Relaxed structures: Fm-3m Pt(100) on C2/c Li3TaO4(001)

9 cells of Pt(100) on 2 of Li3TaO4(001), with [01-1] along [100]; the film is strained by +1.3% and +1.0% in the plane and −1.9% along its normal. The learned potential PET-MAD placed the film on the substrate, for up to three pairs of terminations. DFT then relaxed up to 6 Å on each side of the interface, with the rest of the substrate held and the rest of the film rigid, and the same atoms of each slab alone.

The interface (Li60O80Pt54Ta20), relaxed in r2SCAN+rVV10:
214
Lattice="5.9516 5.9714 0 -5.9912 5.9714 0 0 0 44.8" pbc="T T F"
O -2.341 5.465 6.938
O 3.631 5.465 6.938
O 0.967 1.977 7.013
O 0.948 7.949 7.013
Li -0.744 0.831 7.143
Li -0.764 6.803 7.143
Li 2.076 3.593 7.233
Li -0.892 4.143 7.243
Li 2.057 9.565 7.233
Li -0.911 10.114 7.243
O -5.174 5.197 7.376
O 0.797 5.197 7.376
Ta -3.845 6.519 7.433
Ta 2.126 6.519 7.433
O -2.349 8.183 7.453
O 3.622 8.183 7.453
Ta -2.023 2.307 9.349
Li 0.748 2.277 9.265
O -0.812 3.726 9.312
O -3.658 6.741 9.317
O 2.314 6.741 9.317
Li 0.728 8.248 9.265
Ta -2.043 8.278 9.349
O -0.832 9.697 9.312
O -0.793 0.869 9.433
Li 0.451 5.229 9.387
O -0.812 6.841 9.433
Li 0.431 11.2 9.387
O -3.654 3.642 9.481
O 2.318 3.642 9.481
Li -2.142 5.285 9.559
Li 3.829 5.284 9.559
O -2.369 8.306 11.345
O 3.602 8.306 11.345
Li -0.503 0.767 11.437
Ta 2.029 3.725 11.442
O 0.794 5.15 11.39
Li -3.842 6.729 11.386
Li -0.523 6.738 11.437
Li 2.13 6.729 11.386
Ta 2.009 9.696 11.442
O 0.774 11.122 11.39
O 0.797 2.309 11.507
O -2.329 5.137 11.546
O 3.643 5.137 11.546
O 0.777 8.28 11.507
Li -0.767 3.742 11.555
Li -0.787 9.714 11.555
Li -2.251 2.259 13.403
O -3.647 3.819 13.407
O 2.324 3.819 13.407
O -0.829 6.665 13.45
O 5.142 6.665 13.45
Li -2.27 8.23 13.403
Li 0.752 1.988 13.498
Ta -2.254 5.432 13.506
Ta 3.718 5.433 13.506
Li 0.732 7.959 13.498
O -0.835 3.837 13.596
Li -5.244 5.316 13.586
Li 0.727 5.316 13.586
O -3.678 6.667 13.553
O 2.294 6.667 13.553
O -0.855 9.809 13.596
O 0.669 2.297 15.51
Li 2.236 3.648 15.477
O -2.173 5.127 15.467
O 3.798 5.127 15.467
O 0.65 8.268 15.51
Li 2.216 9.62 15.477
O -2.179 2.3 15.613
Ta -0.755 3.532 15.557
Li -3.76 6.976 15.565
Li 2.211 6.976 15.565
O -2.199 8.271 15.613
Ta -0.775 9.503 15.557
O 0.639 5.145 15.656
Li -0.758 6.706 15.66
Li 5.213 6.706 15.66
O 0.619 11.117 15.656
O -0.673 3.829 17.523
Li -2.239 5.22 17.518
Li 3.733 5.22 17.518
O -0.693 9.8 17.523
Ta -5.036 5.227 17.622
Ta 0.936 5.227 17.622
O -3.809 6.656 17.565
O 2.163 6.656 17.565
Li -2.519 8.221 17.614
Li 3.452 8.221 17.614
O -0.645 0.669 17.712
Li 0.829 2.236 17.702
O -3.796 3.807 17.669
O 2.175 3.807 17.669
O -0.665 6.641 17.712
Li 0.809 8.208 17.702
Li -0.844 3.74 19.592
O 0.63 5.307 19.582
O -2.21 8.14 19.625
O 3.761 8.14 19.625
Li -0.864 9.711 19.592
O 0.61 11.278 19.582
Li -3.487 3.726 19.68
Li 2.484 3.726 19.68
O -2.198 5.292 19.728
O 3.774 5.292 19.728
Ta -0.97 6.72 19.672
Ta 5.001 6.72 19.672
O 0.658 2.147 19.771
Li -3.768 6.727 19.776
Li 2.204 6.727 19.776
O 0.639 8.119 19.771
O -0.665 0.835 21.639
Li 0.701 5.23 21.649
O -0.671 6.799 21.637
Ta 0.738 2.439 21.743
O 2.154 3.679 21.688
Li -2.238 4.972 21.749
Li 3.719 4.989 21.719
Li -5.24 5.257 21.658
Ta 0.725 8.423 21.727
O 2.152 9.649 21.689
Li -2.247 2.324 21.78
O -0.694 3.666 21.795
O -3.836 6.834 21.835
O 2.156 6.844 21.815
Li -2.271 8.289 21.817
O -0.7 9.652 21.768
O 0.793 2.152 23.711
O 3.636 5.299 23.708
Li -0.786 6.629 23.7
Li 5.189 6.671 23.721
O 0.813 8.109 23.68
Li -0.803 9.996 23.721
Li 2.236 3.711 23.823
Li -0.8 3.892 23.846
O -5.185 5.295 23.836
O -2.342 5.256 23.787
O 0.786 5.268 23.842
Ta -3.752 6.521 23.816
Ta 2.194 6.511 23.78
O -2.351 8.113 23.877
Li 2.217 9.679 23.877
O 3.643 8.134 24.046
O -0.839 9.634 25.582
O -3.677 6.842 25.723
O 2.226 6.762 25.71
Li 0.695 8.202 25.703
Li 3.702 5.188 25.79
Li 0.519 11.07 25.802
Li 0.786 2.314 25.857
Li -2.2 5.242 25.94
Li 0.612 5.203 25.923
Ta -2.126 8.332 25.865
Ta -2.237 2.234 26.046
O -0.869 3.617 25.961
O 2.352 3.664 25.976
O -0.837 6.812 25.985
O 5.009 6.695 26.138
O 2.209 9.519 26.115
Pt 2.995 3.639 28.068
Pt 5.152 5.756 28.072
Pt -0.839 7.475 28.066
Pt 1.258 9.645 28.05
Pt -0.807 3.67 28.246
Pt 1.176 1.634 28.526
Pt -2.852 5.653 28.535
Pt 1.174 5.654 28.54
Pt 3.104 7.598 28.532
Pt -0.824 9.64 29.79
Pt -2.719 7.748 30.25
Pt -0.824 1.659 30.32
Pt -2.824 3.648 30.319
Pt 1.15 3.638 30.315
Pt -4.914 5.544 30.267
Pt 3.249 5.506 30.256
Pt -0.845 5.629 30.314
Pt 1.017 7.732 30.253
Pt 1.19 1.635 32.165
Pt -0.838 3.642 32.228
Pt 3.172 3.642 32.188
Pt 5.128 5.612 32.178
Pt -2.851 5.663 32.164
Pt 1.169 5.654 32.158
Pt -0.849 7.65 32.186
Pt 3.106 7.598 32.151
Pt 1.112 9.613 32.177
Pt -0.829 1.653 34.074
Pt -2.826 3.643 34.074
Pt 1.155 3.643 34.074
Pt -4.823 5.634 34.074
Pt -0.842 5.634 34.074
Pt 3.139 5.634 34.074
Pt -2.839 7.624 34.074
Pt 1.142 7.624 34.074
Pt -0.855 9.615 34.074
Pt 1.163 1.652 35.997
Pt -0.834 3.643 35.997
Pt 3.147 3.643 35.997
Pt -2.831 5.633 35.997
Pt 1.149 5.633 35.997
Pt 5.13 5.633 35.997
Pt -0.847 7.624 35.997
Pt 3.133 7.624 35.997
Pt 1.136 9.614 35.997
Pt -0.828 1.653 37.873
Pt -2.825 3.643 37.873
Pt 1.156 3.643 37.873
Pt -4.822 5.634 37.873
Pt -0.841 5.634 37.873
Pt 3.14 5.634 37.873
Pt -2.838 7.624 37.873
Pt 1.143 7.624 37.873
Pt -0.854 9.615 37.873

The strained slab of Fm-3m Pt(100) alone (Pt54), relaxed in r2SCAN+rVV10:
54
Lattice="5.9516 5.9714 0 -5.9912 5.9714 0 0 0 23.04" pbc="T T F"
Pt 1.171 1.659 6.776
Pt -0.826 3.649 6.776
Pt 3.155 3.649 6.776
Pt -2.823 5.639 6.776
Pt 1.158 5.639 6.776
Pt 5.138 5.64 6.776
Pt -0.839 7.63 6.776
Pt 3.142 7.63 6.776
Pt 1.145 9.62 6.776
Pt -0.819 1.659 8.665
Pt -2.816 3.649 8.665
Pt 1.164 3.649 8.665
Pt -4.814 5.64 8.664
Pt -0.833 5.64 8.665
Pt 3.148 5.64 8.664
Pt -2.83 7.63 8.664
Pt 1.151 7.63 8.664
Pt -0.846 9.621 8.664
Pt 1.17 1.659 10.576
Pt -0.827 3.649 10.576
Pt 3.154 3.649 10.576
Pt -2.824 5.639 10.576
Pt 1.157 5.639 10.576
Pt 5.138 5.639 10.576
Pt -0.84 7.63 10.576
Pt 3.141 7.63 10.576
Pt 1.144 9.62 10.576
Pt -0.82 1.659 12.48
Pt -2.817 3.649 12.48
Pt 1.164 3.649 12.48
Pt -4.814 5.639 12.48
Pt -0.833 5.639 12.48
Pt 3.147 5.639 12.48
Pt -2.83 7.63 12.48
Pt 1.151 7.63 12.48
Pt -0.847 9.62 12.48
Pt 1.171 1.658 14.404
Pt -0.826 3.648 14.404
Pt 3.155 3.648 14.404
Pt -2.823 5.639 14.404
Pt 1.158 5.639 14.404
Pt 5.139 5.639 14.404
Pt -0.839 7.629 14.404
Pt 3.142 7.629 14.404
Pt 1.145 9.62 14.404
Pt -0.819 1.659 16.279
Pt -2.816 3.649 16.279
Pt 1.165 3.649 16.279
Pt -4.813 5.64 16.279
Pt -0.832 5.64 16.279
Pt 3.148 5.64 16.279
Pt -2.829 7.63 16.279
Pt 1.151 7.63 16.279
Pt -0.846 9.621 16.279

The interface (Li60O80Pt54Ta20), relaxed in r2SCAN+rVV10:
214
Lattice="5.9516 5.9714 0 -5.9912 5.9714 0 0 0 44.8" pbc="T T F"
O -0.949 3.635 6.949
O -0.969 9.607 6.949
O -3.479 6.938 6.993
O 2.492 6.938 6.993
Li 0.892 2.075 7.154
Li 0.328 5.115 7.23
Li -2.321 5.215 7.2
Li 3.65 5.215 7.2
Li 0.873 8.047 7.154
Li 0.308 11.086 7.23
O -0.701 0.812 7.358
Ta -2.029 2.138 7.422
O -3.65 3.66 7.436
O 2.321 3.66 7.436
O -0.721 6.783 7.358
Ta -2.049 8.109 7.422
O -2.255 2.321 9.304
Ta 2.016 3.764 9.333
O 0.756 5.145 9.292
Li -3.846 6.714 9.274
Li 2.125 6.714 9.274
O -2.275 8.293 9.304
Ta 1.996 9.735 9.333
O 0.736 11.117 9.292
Li -0.452 0.715 9.374
O 0.841 2.291 9.428
Li -0.472 6.687 9.374
O 0.821 8.263 9.428
Li -0.775 3.753 9.518
O -2.344 5.139 9.464
O 3.627 5.139 9.464
Li -0.795 9.725 9.518
O -3.632 3.819 11.33
O 2.339 3.819 11.33
Li 0.757 1.998 11.417
Ta -2.261 5.429 11.427
Ta 3.711 5.429 11.427
O -0.824 6.645 11.371
O 5.147 6.645 11.371
Li 0.737 7.97 11.417
Li -2.291 8.23 11.37
Li 3.681 8.23 11.37
O -0.828 3.833 11.526
Li -5.246 5.319 11.536
Li 0.726 5.319 11.536
O -3.675 6.668 11.486
O 2.296 6.668 11.486
O -0.848 9.804 11.526
O 0.669 2.297 13.433
Li 2.236 3.648 13.4
O -2.173 5.127 13.39
O 3.798 5.127 13.39
O 0.65 8.268 13.433
Li 2.216 9.62 13.4
O -2.179 2.3 13.536
Ta -0.755 3.532 13.48
Li -3.76 6.976 13.488
Li 2.211 6.976 13.488
O -2.199 8.271 13.536
Ta -0.775 9.503 13.48
O 0.639 5.145 13.579
Li -0.758 6.706 13.584
Li 5.213 6.706 13.584
O 0.619 11.117 13.579
O -0.673 3.829 15.446
Li -2.239 5.22 15.442
Li 3.733 5.22 15.442
O -0.693 9.8 15.446
Ta -5.036 5.227 15.545
Ta 0.936 5.227 15.545
O -3.809 6.656 15.489
O 2.163 6.656 15.489
Li -2.519 8.221 15.537
Li 3.452 8.221 15.537
O -0.645 0.669 15.635
Li 0.829 2.236 15.625
O -3.796 3.807 15.592
O 2.175 3.807 15.592
O -0.665 6.641 15.635
Li 0.809 8.208 15.625
Li -0.844 3.74 17.515
O 0.63 5.307 17.506
O -2.21 8.14 17.549
O 3.761 8.14 17.549
Li -0.864 9.711 17.515
O 0.61 11.278 17.506
Li -3.487 3.726 17.604
Li 2.484 3.726 17.604
Ta -0.97 6.72 17.596
Ta 5.001 6.72 17.596
O 0.658 2.147 17.694
O -2.198 5.292 17.652
O 3.774 5.292 17.652
Li -3.768 6.727 17.699
Li 2.204 6.727 17.699
O 0.639 8.119 17.694
O -0.654 0.831 19.562
O 2.164 3.676 19.604
Li -5.248 5.242 19.557
Li 0.723 5.242 19.557
O -0.674 6.802 19.562
O 2.144 9.648 19.604
Li -2.251 2.328 19.741
Ta 0.74 2.445 19.66
O -0.685 3.679 19.707
Li -2.246 4.971 19.653
Li 3.725 4.971 19.653
Li -2.271 8.299 19.741
Ta 0.72 8.416 19.66
O -0.704 9.651 19.707
O -3.833 6.82 19.75
O 2.139 6.82 19.75
O 0.817 2.152 21.621
Li -0.744 6.617 21.633
Li 5.2 6.65 21.637
O 0.796 8.108 21.619
Li -0.743 3.976 21.73
O -5.177 5.292 21.749
O -2.326 5.288 21.671
O 3.634 5.277 21.667
Ta -3.754 6.518 21.703
Ta 2.221 6.522 21.719
Li -0.802 9.957 21.7
Li 2.235 3.728 21.765
O 0.808 5.277 21.779
O 3.603 8.13 21.817
O -2.38 8.15 21.794
Li 2.221 9.684 21.802
Li 0.779 2.259 23.71
O -3.668 6.836 23.657
O 2.296 6.787 23.692
Li 0.759 8.22 23.685
O -0.852 9.644 23.688
Li 0.436 11.19 23.701
O -0.811 0.814 23.819
Ta -2.04 2.245 23.801
O -0.788 3.664 23.765
Li -2.139 5.212 23.795
Li 0.587 5.199 23.828
Li 3.782 5.216 23.837
O -0.806 6.787 23.82
Ta -2.051 8.194 23.762
O -3.643 3.641 23.856
O 2.309 3.669 24.027
O -5.169 5.159 25.563
Li -3.742 6.696 25.686
O -2.307 8.223 25.69
O 3.582 8.294 25.705
Li -0.554 0.602 25.782
Ta -3.873 3.864 25.838
Li 2.148 6.768 25.84
Li -0.741 9.696 25.78
Li -0.783 3.814 25.931
O 0.852 5.108 25.943
Li -0.684 6.67 25.908
Ta 2.225 3.731 26.024
O -2.355 5.158 25.951
O 0.777 8.324 25.968
O 0.925 2.224 26.119
O 3.739 5.03 26.105
Pt 0.799 1.288 28.049
Pt -3.007 5.126 28.048
Pt 4.674 5.194 28.046
Pt 0.826 8.971 28.056
Pt 0.791 5.175 28.233
Pt -1.179 3.133 28.522
Pt 2.849 3.129 28.512
Pt 2.822 7.149 28.511
Pt -1.199 7.158 28.523
Pt -5.176 5.173 29.776
Pt -3.279 3.277 30.234
Pt -3.27 7.014 30.236
Pt -1.059 9.232 30.238
Pt -1.062 1.065 30.252
Pt 0.826 3.158 30.305
Pt -1.165 5.141 30.3
Pt 2.807 5.149 30.304
Pt 0.818 7.129 30.3
Pt -1.192 3.134 32.147
Pt 2.845 3.128 32.138
Pt -1.196 7.155 32.145
Pt 2.824 7.163 32.148
Pt 0.839 1.14 32.162
Pt -3.185 5.145 32.17
Pt 0.823 5.142 32.214
Pt 4.825 5.14 32.163
Pt 0.808 9.15 32.173
Pt -1.155 1.163 34.059
Pt -3.152 3.153 34.059
Pt 0.828 3.153 34.059
Pt -5.15 5.144 34.059
Pt -1.169 5.144 34.059
Pt 2.812 5.144 34.059
Pt -3.166 7.134 34.059
Pt 0.815 7.134 34.059
Pt -1.182 9.125 34.059
Pt 0.836 1.162 35.982
Pt -1.161 3.153 35.982
Pt 2.82 3.153 35.982
Pt -3.158 5.143 35.982
Pt 0.823 5.143 35.982
Pt 4.804 5.143 35.982
Pt -1.174 7.134 35.982
Pt 2.807 7.134 35.982
Pt 0.81 9.124 35.982
Pt -1.155 1.163 37.858
Pt -3.151 3.154 37.858
Pt 0.829 3.154 37.858
Pt -5.149 5.144 37.858
Pt -1.168 5.144 37.858
Pt 2.813 5.144 37.858
Pt -3.165 7.134 37.858
Pt 0.816 7.134 37.858
Pt -1.181 9.125 37.858
